Relaxed surfaces of YPd5Al2 (I4/mmm)

Miller indices refer to the conventional cell with roughly a = 4.1 Å, c = 14.8 Å. A slab's termination, or an adsorbate's site, needn't be the most stable one. Unless it was free, the lattice is the bulk crystal's, which may come from another functional.

A (001) slab (4 Al, 10 Pd and 2 Y atoms), relaxed in r2SCAN with the first 6 atoms held:
16
Lattice="4.1113 0 0 0 4.1113 0 0 0 28.0143" pbc="T T F"
Pd 0 0 12.931
Y 2.056 2.056 12.931
Pd 2.056 0 15.083
Pd 0 2.056 15.083
Al 0 0 16.598
Al 2.056 2.056 16.697
Pd 2.056 0 7.713
Pd 0 2.056 7.713
Al 0 0 9.206
Al 2.056 2.056 9.167
Pd 2.056 0 10.8
Pd 0 2.056 10.8
Pd 2.056 0 18.227
Pd 0 2.056 18.227
Pd 2.056 2.056 20.202
Y 0 0 20.448

A (114) slab (10 Al, 25 Pd and 5 Y atoms), relaxed in r2SCAN:
40
Lattice="5.8143 0 0 2.9072 9.4373 0 0 0 24.8221" pbc="T T F"
Pd 1.485 1.563 7.764
Pd 4.329 1.562 7.765
Y 5.814 4.115 7.764
Al 5.814 8.88 7.793
Pd 2.908 4.161 7.93
Al 2.908 8.957 7.856
Pd 4.334 6.794 8.036
Pd 7.295 6.794 8.036
Pd 4.355 9.147 9.991
Pd 7.274 9.148 9.99
Y 2.906 2.315 10.117
Pd 5.814 2.333 10.104
Al 2.907 6.972 10.096
Al 5.815 7.056 10.097
Pd 4.386 4.894 10.299
Pd 7.244 4.895 10.299
Pd 4.362 7.324 12.214
Pd 7.267 7.324 12.214
Pd 2.907 0.482 12.411
Y 5.814 0.482 12.411
Al 2.907 5.232 12.428
Al 5.814 5.169 12.394
Pd 1.455 3.077 12.608
Pd 4.359 3.077 12.608
Pd 4.336 5.507 14.523
Pd 7.292 5.506 14.523
Al 2.907 3.345 14.725
Al 5.814 3.429 14.726
Pd 2.907 8.068 14.718
Y 5.815 8.086 14.705
Pd 1.447 1.253 14.832
Pd 4.366 1.254 14.831
Pd 1.426 3.607 16.787
Pd 4.387 3.607 16.786
Pd 5.814 6.24 16.892
Al 5.813 1.445 16.966
Al 2.908 1.521 17.029
Y 2.907 6.286 17.058
Pd 4.392 8.839 17.057
Pd 7.236 8.838 17.058

A (100) slab (10 Al, 25 Pd and 5 Y atoms), relaxed in r2SCAN:
40
Lattice="4.1113 0 0 0 14.867 0 0 0 23.5227" pbc="T T F"
Al 0 3.736 7.521
Al 0 11.131 7.521
Y 0 0 7.658
Pd 2.056 5.17 7.673
Pd 2.056 9.697 7.673
Pd 2.056 2.215 7.774
Pd 0 7.433 7.763
Pd 2.056 12.652 7.774
Pd 2.056 0 9.608
Y 2.056 7.433 9.638
Pd 0 2.128 9.732
Al 2.056 3.722 9.729
Pd 0 5.265 9.688
Pd 0 9.602 9.688
Al 2.056 11.145 9.729
Pd 0 12.739 9.732
Y 0 0 11.761
Pd 2.056 2.151 11.761
Al 0 3.792 11.761
Pd 2.056 5.308 11.761
Pd 0 7.433 11.761
Pd 2.056 9.559 11.761
Al 0 11.075 11.761
Pd 2.056 12.716 11.761
Pd 0 2.128 13.791
Al 2.056 3.722 13.793
Pd 0 5.265 13.835
Pd 0 9.602 13.835
Al 2.056 11.145 13.793
Pd 0 12.739 13.791
Pd 2.056 0 13.915
Y 2.056 7.433 13.885
Pd 2.056 2.215 15.749
Pd 2.056 12.652 15.749
Pd 2.056 5.17 15.849
Pd 0 7.433 15.76
Pd 2.056 9.697 15.849
Y 0 0 15.865
Al 0 3.736 16.001
Al 0 11.131 16.001

A (118) slab (14 Al, 35 Pd and 7 Y atoms), relaxed in r2SCAN:
56
Lattice="5.8143 0 0 2.9072 13.8015 0 0 0 25.7647" pbc="T T F"
Pd 1.454 2.607 7.76
Pd 4.36 2.607 7.759
Al 5.814 4.597 8.239
Al 2.907 4.621 8.29
Y 5.814 11.343 8.288
Pd 2.908 11.581 8.442
Pd 1.41 6.576 8.833
Pd 4.404 6.576 8.833
Pd 4.352 13.796 9.219
Pd 7.277 13.796 9.219
Y 2.907 8.931 9.606
Al 2.907 2.014 9.708
Al 5.814 2.071 9.764
Pd 5.814 8.947 9.751
Pd 1.458 4.105 10.376
Pd 4.356 4.105 10.377
Pd 4.371 11.266 10.799
Pd 7.258 11.265 10.798
Pd 2.908 6.505 11.314
Y 5.815 6.489 11.331
Al 2.907 13.341 11.291
Al 5.815 13.378 11.285
Pd 1.461 1.628 11.84
Pd 4.354 1.628 11.84
Pd 4.329 8.836 12.365
Pd 7.299 8.835 12.364
Al 5.815 10.858 12.841
Y 2.907 4.004 12.882
Pd 5.814 4.004 12.882
Al 2.907 10.951 12.924
Pd 4.392 12.973 13.4
Pd 7.237 12.974 13.4
Pd 1.461 6.379 13.924
Pd 4.354 6.379 13.924
Y 5.814 1.519 14.433
Pd 2.907 1.503 14.451
Al 2.907 8.431 14.48
Al 5.814 8.468 14.473
Pd 4.351 10.543 14.966
Pd 7.278 10.543 14.966
Pd 1.458 3.903 15.388
Pd 4.356 3.903 15.389
Al 5.814 5.936 16.001
Pd 2.907 12.862 16.014
Al 2.907 5.993 16.056
Y 5.814 12.877 16.159
Pd 4.369 8.013 16.545
Pd 7.259 8.013 16.546
Pd 1.41 1.431 16.932
Pd 4.404 1.432 16.932
Pd 5.814 10.228 17.322
Al 2.907 3.386 17.475
Al 5.815 3.41 17.526
Y 2.908 10.466 17.477
Pd 1.454 5.401 18.005
Pd 4.36 5.401 18.005

A (116) slab (24 Al, 60 Pd and 12 Y atoms), relaxed in r2SCAN:
96
Lattice="5.8143 0 0 0 22.919 0 0 0 26.6148" pbc="T T F"
Y 2.907 4.951 7.797
Pd 0 5.269 7.949
Pd 1.451 7.566 8.399
Pd 4.364 7.566 8.399
Pd 1.455 19.033 8.438
Pd 4.359 19.033 8.438
Al 2.907 9.635 8.568
Al 2.907 21.077 8.637
Al 0 9.68 8.656
Al 0 21.099 8.694
Pd 1.494 0.195 8.952
Pd 4.321 0.195 8.952
Pd 1.486 11.676 8.961
Pd 4.328 11.676 8.961
Y 0 2.664 9.362
Pd 2.907 2.683 9.487
Y 0 14.133 9.467
Pd 2.907 14.118 9.66
Pd 1.485 16.59 10.229
Pd 4.33 16.59 10.229
Pd 1.476 5.129 10.291
Pd 4.339 5.129 10.291
Al 0 7.239 10.449
Al 0 18.661 10.439
Al 2.907 7.303 10.473
Al 2.907 18.739 10.488
Pd 1.453 9.382 10.776
Pd 4.361 9.382 10.776
Pd 1.452 20.849 10.82
Pd 4.362 20.849 10.82
Y 2.907 0.43 11.426
Pd 0 0.461 11.406
Pd 0 11.906 11.405
Y 2.907 11.895 11.43
Pd 1.437 2.914 12.073
Pd 4.378 2.914 12.073
Pd 1.428 14.363 12.144
Pd 4.386 14.363 12.144
Al 2.907 16.443 12.329
Al 0 16.514 12.331
Al 2.907 5.003 12.402
Al 0 5.072 12.453
Pd 1.458 7.143 12.596
Pd 4.357 7.143 12.596
Pd 1.452 18.612 12.607
Pd 4.362 18.612 12.607
Y 0 9.64 13.304
Pd 2.907 9.63 13.287
Y 0 21.108 13.311
Pd 2.907 21.117 13.327
Pd 1.458 0.686 14.019
Pd 4.357 0.686 14.019
Pd 1.452 12.135 14.008
Pd 4.362 12.135 14.008
Al 0 2.756 14.162
Al 2.907 2.825 14.213
Al 0 14.233 14.284
Al 2.907 14.304 14.286
Pd 1.437 4.915 14.542
Pd 4.378 4.915 14.542
Pd 1.428 16.384 14.471
Pd 4.386 16.384 14.471
Pd 0 7.367 15.209
Y 2.907 7.398 15.189
Pd 0 18.841 15.21
Y 2.907 18.852 15.185
Pd 1.452 9.898 15.795
Pd 4.362 9.898 15.795
Pd 1.453 21.365 15.839
Pd 4.361 21.365 15.839
Al 2.907 0.526 16.142
Al 2.907 12.009 16.127
Al 0 0.59 16.166
Al 0 12.086 16.175
Pd 1.476 2.7 16.324
Pd 4.339 2.7 16.324
Pd 1.485 14.157 16.386
Pd 4.33 14.157 16.386
Pd 2.907 16.629 16.955
Pd 2.907 5.146 17.128
Y 0 16.614 17.148
Y 0 5.164 17.253
Pd 1.494 7.633 17.663
Pd 4.321 7.633 17.663
Pd 1.486 19.071 17.653
Pd 4.328 19.071 17.653
Al 0 9.648 17.921
Al 2.907 9.67 17.978
Al 0 21.067 17.959
Al 2.907 21.112 18.047
Pd 1.451 0.262 18.216
Pd 4.364 0.262 18.216
Pd 1.455 11.714 18.177
Pd 4.359 11.714 18.177
Pd 0 2.559 18.666
Y 2.907 2.877 18.818

A (116) slab (12 Al, 30 Pd and 6 Y atoms), relaxed in r2SCAN with the first 20 atoms held:
48
Lattice="5.8143 0 0 0 11.4595 0 0 0 25.9194" pbc="T T F"
Pd 1.454 9.354 10.726
Pd 4.361 9.354 10.726
Pd 0 0.397 11.422
Y 2.907 0.397 11.422
Pd 1.454 2.899 12.117
Pd 4.361 2.899 12.117
Al 2.907 4.988 12.327
Al 0 5.053 12.402
Pd 1.454 7.141 12.612
Pd 4.361 7.141 12.612
Y 0 9.644 13.307
Pd 2.907 9.644 13.307
Pd 1.454 0.687 14.003
Pd 4.361 0.687 14.003
Al 0 2.776 14.212
Al 2.907 2.84 14.288
Pd 1.454 4.929 14.498
Pd 4.361 4.929 14.498
Pd 0 7.431 15.193
Y 2.907 7.431 15.193
Y 2.907 4.884 7.779
Pd 0 5.198 7.909
Pd 1.447 7.501 8.388
Pd 4.367 7.501 8.388
Al 2.907 9.566 8.537
Al 0 9.634 8.615
Pd 1.5 0.175 8.937
Pd 4.315 0.175 8.937
Y 0 2.622 9.394
Pd 2.907 2.661 9.522
Pd 1.468 5.108 10.258
Pd 4.346 5.108 10.258
Al 0 7.226 10.455
Al 2.907 7.279 10.476
Pd 1.45 9.938 15.799
Pd 4.364 9.938 15.799
Al 2.907 0.582 16.134
Al 0 0.662 16.174
Pd 1.475 2.722 16.373
Pd 4.339 2.722 16.373
Pd 2.907 5.218 16.985
Y 0 5.192 17.141
Pd 1.478 7.664 17.649
Pd 4.336 7.664 17.649
Al 0 9.679 17.927
Al 2.907 9.685 17.983
Pd 1.453 0.282 18.179
Pd 4.361 0.282 18.179

A (217) slab (16 Al, 40 Pd and 8 Y atoms), relaxed in r2SCAN with the first 24 atoms held:
64
Lattice="9.1932 0 0 0.9193 9.832 0 0 0 26.0596" pbc="T T F"
Al 4.597 0.236 11.06
Pd 6.435 5.415 11.44
Pd 7.355 8.246 11.421
Pd 5.516 2.585 11.459
Al 7.355 0.763 11.82
Y 9.193 6.017 12.135
Pd 0.919 8.848 12.116
Pd 8.274 3.186 12.154
Al 0.919 1.44 12.45
Pd 1.839 3.788 12.849
Pd 2.758 6.619 12.83
Pd 3.677 9.45 12.812
Al 3.677 1.966 13.21
Pd 5.516 0.219 13.507
Pd 4.597 4.39 13.544
Y 5.516 7.221 13.525
Al 6.435 2.643 13.84
Pd 8.274 0.821 14.202
Pd 7.355 4.991 14.239
Pd 8.274 7.822 14.22
Al 9.193 3.17 14.601
Pd 1.839 1.423 14.897
Pd 0.919 5.593 14.934
Y 1.839 8.424 14.915
Pd 3.355 4.98 7.623
Y 1.979 2.322 8.057
Pd 1.953 9.247 8.117
Al 1.172 5.645 8.235
Al 3.698 7.439 8.323
Pd 3.752 0.035 8.711
Pd 4.639 2.811 8.737
Pd 5.645 5.813 8.747
Al 6.495 8.13 8.988
Y 7.348 3.591 9.295
Pd 6.427 0.707 9.411
Pd 8.324 6.408 9.376
Al 9.168 8.831 9.58
Pd 9.183 1.367 10.022
Pd 0.873 4.061 10.114
Pd 1.835 7.079 10.138
Al 2.784 9.409 10.411
Y 3.685 4.804 10.607
Pd 2.742 1.97 10.778
Pd 4.6 7.625 10.765
Al 2.73 3.84 15.258
Pd 4.582 2.052 15.563
Pd 3.687 6.197 15.553
Pd 4.608 9.075 15.595
Al 5.527 4.408 15.944
Pd 7.391 2.659 16.275
Pd 6.484 6.853 16.312
Y 7.388 9.654 16.389
Al 8.259 5.132 16.733
Pd 0.053 0.461 16.923
Pd 0.876 3.332 16.949
Pd 9.252 7.454 16.94
Al 1.822 5.701 17.393
Pd 3.623 3.981 17.622
Pd 2.741 8.034 17.578
Y 2.722 1.061 17.704
Al 4.629 6.37 17.942
Pd 5.387 1.812 18.166
Pd 6.311 4.53 18.196
Pd 5.419 8.754 18.216

A (113) slab (18 Al, 45 Pd and 9 Y atoms), relaxed in r2SCAN with the first 28 atoms held:
72
Lattice="5.8143 0 0 2.9072 17.2363 0 0 0 26.4193" pbc="T T F"
Pd 4.361 15.416 11.247
Pd 7.268 15.416 11.247
Pd 2.907 12.823 11.411
Y 5.814 12.823 11.411
Pd 4.361 10.231 11.576
Pd 7.268 10.231 11.576
Al 2.907 8.104 12.013
Al 5.814 8.189 12.063
Pd 1.454 6.062 12.501
Pd 4.361 6.062 12.501
Y 2.907 3.47 12.665
Pd 5.814 3.47 12.665
Pd 1.454 0.877 12.83
Pd 4.361 0.877 12.83
Al 2.907 15.986 13.267
Al 5.814 16.072 13.317
Pd 4.361 13.945 13.754
Pd 7.268 13.945 13.754
Y 2.907 11.352 13.919
Pd 5.814 11.352 13.919
Pd 4.361 8.76 14.083
Pd 7.268 8.76 14.083
Al 5.814 6.633 14.521
Al 2.907 6.718 14.571
Pd 1.454 4.591 15.008
Pd 4.361 4.591 15.008
Pd 2.907 1.999 15.173
Y 5.814 1.999 15.173
Y 2.907 6.375 7.73
Pd 5.814 6.352 7.839
Pd 1.433 3.874 7.96
Pd 4.381 3.874 7.96
Al 5.814 1.784 8.244
Al 2.907 1.863 8.295
Pd 4.388 16.993 8.766
Pd 7.24 16.993 8.766
Y 2.907 14.321 8.851
Pd 5.814 14.379 8.997
Pd 4.402 11.812 9.149
Pd 7.226 11.812 9.149
Al 5.814 9.703 9.389
Al 2.907 9.82 9.529
Pd 1.466 7.702 9.9
Pd 4.348 7.702 9.9
Pd 2.907 5.018 10.172
Y 5.814 4.982 10.189
Pd 1.455 2.361 10.387
Pd 4.36 2.361 10.388
Al 2.907 0.237 10.784
Al 5.814 0.293 10.772
Pd 4.38 16.65 15.33
Pd 7.249 16.651 15.329
Al 5.814 14.523 15.798
Al 2.907 14.599 15.788
Pd 4.359 12.454 16.19
Pd 7.27 12.454 16.19
Pd 2.907 9.776 16.481
Y 5.814 9.819 16.453
Pd 1.485 7.168 16.58
Pd 4.329 7.168 16.58
Al 2.907 5.057 17.087
Al 5.814 5.157 17.116
Pd 1.416 3.05 17.428
Pd 4.398 3.05 17.428
Pd 5.814 0.477 17.581
Y 2.907 0.548 17.735
Pd 4.343 15.131 17.796
Pd 7.285 15.131 17.796
Al 2.907 13.108 18.275
Al 5.814 13.101 18.329
Pd 4.336 11.12 18.613
Pd 7.292 11.12 18.613

A (102) slab (12 Al, 30 Pd and 6 Y atoms), relaxed in r2SCAN:
48
Lattice="4.1113 0 0 0 16.9894 0 0 0 25.8083" pbc="T T F"
Pd 0 2.979 7.806
Pd 0 11.658 7.873
Al 2.056 4.303 8.33
Al 2.056 13.019 8.411
Y 0 16.984 8.488
Pd 0 8.808 8.556
Pd 0 5.553 9.199
Pd 0 14.207 9.206
Pd 2.056 1.822 9.417
Pd 2.056 10.504 9.499
Y 2.056 7.527 10.036
Al 0 3.271 10.23
Pd 2.056 16.008 10.171
Al 0 11.787 10.255
Pd 2.056 4.617 10.967
Pd 2.056 13.168 11.045
Pd 0 0.87 11.248
Pd 0 9.412 11.278
Pd 0 6.518 11.914
Al 2.056 2.214 11.961
Al 2.056 10.807 12.023
Y 0 14.994 12.043
Pd 0 3.616 12.748
Pd 0 12.133 12.823
Pd 2.056 8.376 12.985
Pd 2.056 16.893 13.06
Al 0 1.306 13.847
Y 2.056 5.516 13.765
Al 0 9.703 13.785
Pd 2.056 13.991 13.894
Pd 2.056 11.098 14.53
Pd 2.056 2.65 14.56
Pd 0 7.341 14.763
Pd 0 15.893 14.841
Al 2.056 0.249 15.578
Pd 0 4.502 15.638
Al 2.056 8.722 15.554
Y 0 12.982 15.772
Pd 0 10.006 16.309
Pd 0 1.698 16.391
Pd 2.056 6.302 16.602
Pd 2.056 14.956 16.61
Y 2.056 3.525 17.32
Pd 2.056 11.702 17.252
Al 0 7.491 17.397
Al 0 16.207 17.479
Pd 2.056 8.851 17.935
Pd 2.056 0.541 18.002

A (215) slab (28 Al, 70 Pd and 14 Y atoms), relaxed in r2SCAN:
112
Lattice="9.8749 0 0 -1.3164 16.2731 0 0 0 26.2467" pbc="T T F"
Y 8.444 16.164 7.814
Al 8.682 6.913 8.193
Pd 1.228 7.534 8.169
Pd 0.647 14.184 8.234
Al 3.007 15.046 8.177
Pd 5.511 15.64 8.166
Pd 6.341 6.028 8.262
Pd 7.616 13.653 8.515
Pd 3.314 5.503 8.601
Al 7.88 4.161 8.774
Pd 0.41 4.933 8.827
Al 2.265 12.292 8.792
Pd 4.672 13.08 8.826
Pd 5.43 3.436 8.965
Pd -0.194 11.583 8.952
Y 6.817 10.91 9.141
Y 2.578 2.854 9.163
Al 6.991 1.514 9.452
Pd 9.472 2.252 9.531
Al 1.385 9.659 9.489
Pd 4.595 0.75 9.634
Pd 8.859 8.898 9.644
Pd 3.844 10.395 9.58
Pd 1.682 0.208 9.922
Pd 5.954 8.325 9.97
Pd 3.089 7.774 10.336
Al 0.657 6.945 10.406
Al 4.894 15.075 10.426
Pd 7.345 15.902 10.378
Pd 8.019 6.19 10.517
Pd 2.402 14.32 10.519
Y 5.112 5.619 10.795
Y -0.498 13.757 10.782
Pd 6.477 13.182 11.128
Pd 7.189 3.472 11.217
Al -0.279 4.281 11.168
Pd 2.208 5.04 11.169
Pd 1.557 11.621 11.232
Al 3.985 12.407 11.154
Pd 8.503 11.09 11.537
Pd 4.246 2.941 11.552
Al 8.812 1.599 11.933
Pd 1.374 2.391 11.885
Al 3.209 9.721 11.922
Pd 5.645 10.536 11.881
Pd 6.335 0.843 11.969
Pd 0.724 8.986 11.985
Y 3.434 0.296 12.332
Y 7.683 8.439 12.31
Al 2.32 7.115 12.722
Pd 4.787 7.869 12.714
Pd -0.796 16.015 12.716
Pd -0.121 6.305 12.754
Pd 4.152 14.422 12.775
Al 6.576 15.243 12.77
Pd 6.847 5.747 13.123
Pd 1.251 13.884 13.123
Pd 8.907 3.626 13.533
Al 1.499 4.38 13.525
Pd 3.94 5.19 13.492
Pd 3.298 11.753 13.531
Al 5.801 12.525 13.477
Pd 8.225 13.346 13.472
Y 6.01 3.056 13.937
Y 0.385 11.199 13.915
Al 0.609 1.774 14.324
Pd 3.095 2.509 14.262
Al 4.882 9.896 14.313
Pd 7.359 10.652 14.278
Pd 8.048 0.959 14.365
Pd 2.445 9.104 14.362
Pd 5.191 0.405 14.709
Pd -0.427 8.554 14.694
Pd 6.505 8.023 15.03
Pd 0.945 16.147 15.015
Pd 1.611 6.455 15.077
Al 4.097 7.213 15.078
Pd 5.901 14.586 15.119
Al 8.393 15.361 15.092
Y 8.582 5.876 15.452
Y 3.001 14.011 15.465
Pd 5.675 5.305 15.73
Pd 0.1 13.447 15.727
Al 3.162 4.549 15.84
Al 7.484 12.693 15.821
Pd 0.729 3.721 15.91
Pd 5.032 11.866 15.869
Pd 7.739 3.17 16.277
Pd 2.137 11.287 16.325
Pd 4.834 2.597 16.603
Pd -0.776 10.745 16.613
Pd -0.025 1.1 16.666
Pd 4.221 9.243 16.716
Al 2.434 1.836 16.757
Al 6.703 9.981 16.794
Y 6.877 0.585 17.106
Y 1.241 8.641 17.084
Pd 8.263 8.059 17.282
Pd 2.697 16.185 17.295
Pd 3.409 6.562 17.42
Pd 7.705 14.688 17.42
Al 5.814 7.334 17.473
Al 0.237 15.476 17.454
Pd 0.505 5.992 17.646
Pd 4.761 14.115 17.732
Pd 7.352 5.466 17.985
Pd 1.855 13.583 18.013
Pd 2.591 3.961 18.078
Al 5.012 4.582 18.053
Pd 6.866 12.128 18.08
Al -0.504 12.722 18.07
Y 3.933 11.604 18.433

A (113) slab (18 Al, 45 Pd and 9 Y atoms), relaxed in r2SCAN:
72
Lattice="5.8143 0 0 2.9072 17.2363 0 0 0 26.5336" pbc="T T F"
Al 5.814 3.238 7.862
Pd 1.418 1.189 8.223
Pd 4.397 1.189 8.223
Y 5.814 15.77 8.238
Pd 2.907 15.847 8.365
Pd 4.331 13.267 8.528
Pd 7.298 13.267 8.528
Al 2.907 11.169 8.827
Al 5.814 11.249 8.87
Pd 4.39 9.13 9.336
Pd 7.239 9.13 9.336
Y 2.907 6.454 9.418
Pd 5.814 6.51 9.546
Pd 1.471 3.908 9.689
Pd 4.344 3.909 9.689
Al 2.907 1.859 10.11
Al 5.814 1.704 10.203
Pd 4.393 16.901 10.645
Pd 7.236 16.901 10.645
Y 2.907 14.331 10.771
Pd 5.814 14.344 10.757
Pd 4.367 11.73 10.965
Pd 7.262 11.73 10.965
Al 2.907 9.67 11.34
Al 5.814 9.588 11.351
Pd 1.476 7.541 11.816
Pd 4.339 7.541 11.816
Pd 2.907 4.981 11.986
Y 5.814 4.959 11.965
Pd 1.462 2.364 12.193
Pd 4.353 2.364 12.193
Al 2.907 0.246 12.659
Al 5.814 0.301 12.688
Pd 4.361 15.426 13.139
Pd 7.268 15.426 13.139
Pd 2.907 12.823 13.267
Y 5.814 12.823 13.267
Pd 4.361 10.221 13.395
Pd 7.268 10.22 13.395
Al 2.907 8.109 13.846
Al 5.814 8.164 13.874
Pd 1.445 6.046 14.34
Pd 4.369 6.046 14.34
Pd 5.814 3.429 14.548
Y 2.907 3.451 14.569
Pd 1.431 0.869 14.717
Pd 4.383 0.869 14.717
Al 2.907 15.976 15.194
Al 5.814 16.058 15.182
Pd 4.366 13.916 15.568
Pd 7.262 13.916 15.568
Y 2.907 11.316 15.762
Pd 5.814 11.303 15.776
Pd 4.393 8.746 15.888
Pd 7.236 8.746 15.889
Al 2.907 6.707 16.33
Al 5.814 6.551 16.424
Pd 1.436 4.502 16.844
Pd 4.378 4.502 16.844
Pd 2.907 1.901 16.988
Y 5.814 1.956 17.115
Pd 4.39 16.516 17.198
Pd 7.239 16.516 17.198
Al 5.814 14.398 17.663
Al 2.907 14.478 17.707
Pd 4.33 12.38 18.005
Pd 7.298 12.38 18.005
Pd 2.907 9.8 18.169
Pd 1.489 7.221 18.31
Pd 4.325 7.221 18.311
Y 5.814 9.876 18.295
Al 2.907 5.173 18.671
